Relaxed structures: Pmn21 Cu2HgSiSe4(010) on Fm-3m CaF2(111)

1 cell of Cu2HgSiSe4(010) on 4 of CaF2(111), with [001] along [1-21]; the film is strained by +1.1% and −4.1% in the plane and +1.9% along its normal. The learned potential PET-MAD placed the film on the substrate, for up to three pairs of terminations. DFT then relaxed up to 6 Å on each side of the interface, with the rest of the substrate held and the rest of the film rigid, and the same atoms of each slab alone.

The interface (24 Ca, 16 Cu, 48 F, 8 Hg, 32 Se and 8 Si atoms), relaxed in r2SCAN+rVV10:
136
Lattice="0 6.6465 0 -7.6747 0 0 0 0 60.48" pbc="T T F"
F -7.67 0.002 7.8
F -3.833 0.002 7.8
F -5.752 3.325 7.8
F -1.914 3.325 7.8
Ca -5.754 1.106 8.609
Ca -1.917 1.106 8.609
Ca -7.673 4.429 8.609
Ca -3.835 4.429 8.609
F -7.67 2.216 9.4
F -3.833 2.216 9.4
F -5.752 5.539 9.4
F -1.914 5.539 9.4
F -5.756 1.107 10.942
F -1.918 1.107 10.942
F -3.837 4.431 10.942
F 0 4.431 10.942
Ca -3.841 2.215 11.726
Ca -0.004 2.215 11.726
Ca -5.76 5.538 11.726
Ca -1.922 5.538 11.726
F -5.756 3.322 12.515
F -1.919 3.322 12.515
F -3.837 6.645 12.515
F 0 6.645 12.515
F -3.837 2.216 14.086
F 0 2.216 14.086
F -5.756 5.539 14.086
F -1.919 5.539 14.086
Ca -3.837 0 14.869
Ca 0 0 14.869
Ca -5.756 3.323 14.869
Ca -1.919 3.323 14.869
F -5.756 1.108 15.652
F -1.919 1.108 15.652
F -3.837 4.431 15.652
F 0 4.431 15.652
F -3.837 0 17.219
F 0 0 17.219
F -5.756 3.323 17.219
F -1.919 3.323 17.219
Ca -5.756 1.108 18.002
Ca -1.919 1.108 18.002
Ca -3.837 4.431 18.002
Ca 0 4.431 18.002
F -3.837 2.216 18.785
F 0 2.216 18.785
F -5.756 5.539 18.785
F -1.919 5.539 18.785
F 0 4.414 20.349
F -5.759 1.115 20.352
F -1.916 1.115 20.352
F -3.838 4.416 20.352
Ca -3.837 2.21 21.128
Ca 0 2.204 21.141
Ca -5.759 5.537 21.13
Ca -1.917 5.537 21.13
F -5.761 3.325 21.944
F -1.914 3.326 21.943
F -3.838 6.639 21.888
F 0 6.624 21.901
F -0.002 2.105 23.486
F -3.837 2.158 23.462
F -5.743 5.611 23.46
F -1.933 5.612 23.461
Ca -3.838 6.634 24.234
Ca -5.747 3.314 24.253
Ca -1.929 3.316 24.253
Ca 0 6.613 24.264
F 0 4.378 24.749
F -3.838 4.412 24.902
F -5.706 1.115 25.207
F -1.971 1.115 25.21
Se -5.872 4.938 27.172
Se -1.804 4.938 27.17
Cu -5.771 0.592 27.546
Cu -1.913 0.594 27.532
Se -0.004 1.868 28.007
Si -0.001 4.169 28.306
Se -3.838 1.46 28.56
Hg -3.837 4.127 28.652
Hg -7.672 0.767 30.452
Se 0 4.75 30.524
Si -3.835 0.807 30.768
Se -3.836 5.175 31.044
Cu -5.8 4.034 31.793
Cu -1.872 4.036 31.798
Se -5.601 1.666 31.929
Se -2.07 1.667 31.929
Se -5.908 4.988 34.009
Se -1.769 4.989 34.012
Cu -5.728 0.721 34.158
Cu -1.94 0.728 34.153
Se -0.002 1.83 34.997
Si -7.673 4.122 35.174
Se -3.836 1.4 35.448
Hg -3.843 4.055 35.425
Hg -7.674 0.729 37.424
Se -0.002 4.723 37.393
Si -3.834 0.8 37.665
Se -3.84 5.155 37.85
Cu -5.781 4.046 38.684
Cu -1.891 4.044 38.686
Se -5.601 1.666 38.832
Se -2.07 1.667 38.832
Se -5.908 4.988 40.911
Se -1.769 4.989 40.915
Cu -5.728 0.721 41.06
Cu -1.94 0.728 41.056
Se -0.002 1.83 41.9
Si -7.673 4.122 42.077
Hg -3.843 4.055 42.328
Se -3.836 1.4 42.351
Hg -7.674 0.729 44.327
Se -0.002 4.723 44.296
Si -3.834 0.8 44.568
Se -3.84 5.155 44.753
Cu -5.781 4.046 45.587
Cu -1.891 4.044 45.589
Se -5.601 1.666 45.735
Se -2.07 1.667 45.735
Se -5.908 4.988 47.814
Se -1.769 4.989 47.818
Cu -5.728 0.721 47.963
Cu -1.94 0.728 47.959
Se -7.673 1.836 48.757
Si -0.002 4.122 48.933
Se -3.835 1.396 49.264
Hg -3.843 4.087 49.392
Se -0.004 4.82 51.093
Hg -7.669 0.891 51.235
Si -3.833 0.847 51.507
Cu -5.68 3.805 51.741
Cu -2 3.81 51.75
Se -3.839 5.22 51.941
Se -5.597 1.68 52.669
Se -2.071 1.681 52.667

The strained slab of Pmn21 Cu2HgSiSe4(010) alone (16 Cu, 8 Hg, 32 Se and 8 Si atoms), relaxed in r2SCAN+rVV10:
64
Lattice="0 6.6465 0 -7.6747 0 0 0 0 40.32" pbc="T T F"
Se -5.907 4.987 7.364
Se -1.759 4.988 7.363
Se -7.671 1.881 8.108
Cu -5.837 0.473 8.284
Cu -1.831 0.473 8.285
Si -7.67 4.168 8.537
Hg -3.832 4.21 8.799
Se -3.834 1.487 8.927
Hg -7.671 0.776 10.663
Se -7.671 4.722 10.774
Si -3.834 0.778 11.089
Se -3.833 5.137 11.28
Cu -5.797 4.025 12.068
Cu -1.87 4.027 12.073
Se -5.599 1.648 12.217
Se -2.068 1.649 12.217
Se -5.907 4.97 14.296
Se -1.767 4.971 14.3
Cu -5.727 0.703 14.445
Cu -1.938 0.71 14.441
Se 0 1.812 15.285
Si -7.672 4.104 15.462
Se -3.834 1.382 15.736
Hg -3.841 4.037 15.713
Hg -7.672 0.711 17.712
Se 0 4.705 17.68
Si -3.832 0.782 17.953
Se -3.838 5.137 18.138
Cu -5.779 4.028 18.972
Cu -1.89 4.026 18.974
Se -5.599 1.648 19.12
Se -2.068 1.649 19.12
Se -5.907 4.97 21.199
Se -1.767 4.971 21.203
Cu -5.727 0.703 21.348
Cu -1.938 0.71 21.344
Se 0 1.812 22.188
Si -7.672 4.104 22.365
Se -3.834 1.382 22.639
Hg -3.841 4.037 22.615
Hg -7.672 0.711 24.615
Se 0 4.705 24.583
Si -3.832 0.782 24.856
Se -3.838 5.137 25.041
Cu -5.779 4.028 25.875
Cu -1.89 4.026 25.877
Se -5.599 1.648 26.023
Se -2.068 1.649 26.023
Se -5.907 4.97 28.102
Se -1.767 4.971 28.106
Cu -1.938 0.71 28.247
Cu -5.727 0.703 28.251
Se -7.671 1.818 29.045
Si 0 4.104 29.22
Se -3.833 1.378 29.552
Hg -3.841 4.069 29.68
Se -0.003 4.802 31.381
Hg -7.668 0.873 31.522
Si -3.832 0.829 31.795
Cu -5.678 3.787 32.028
Cu -1.998 3.792 32.038
Se -3.837 5.202 32.229
Se -5.595 1.662 32.957
Se -2.07 1.663 32.955
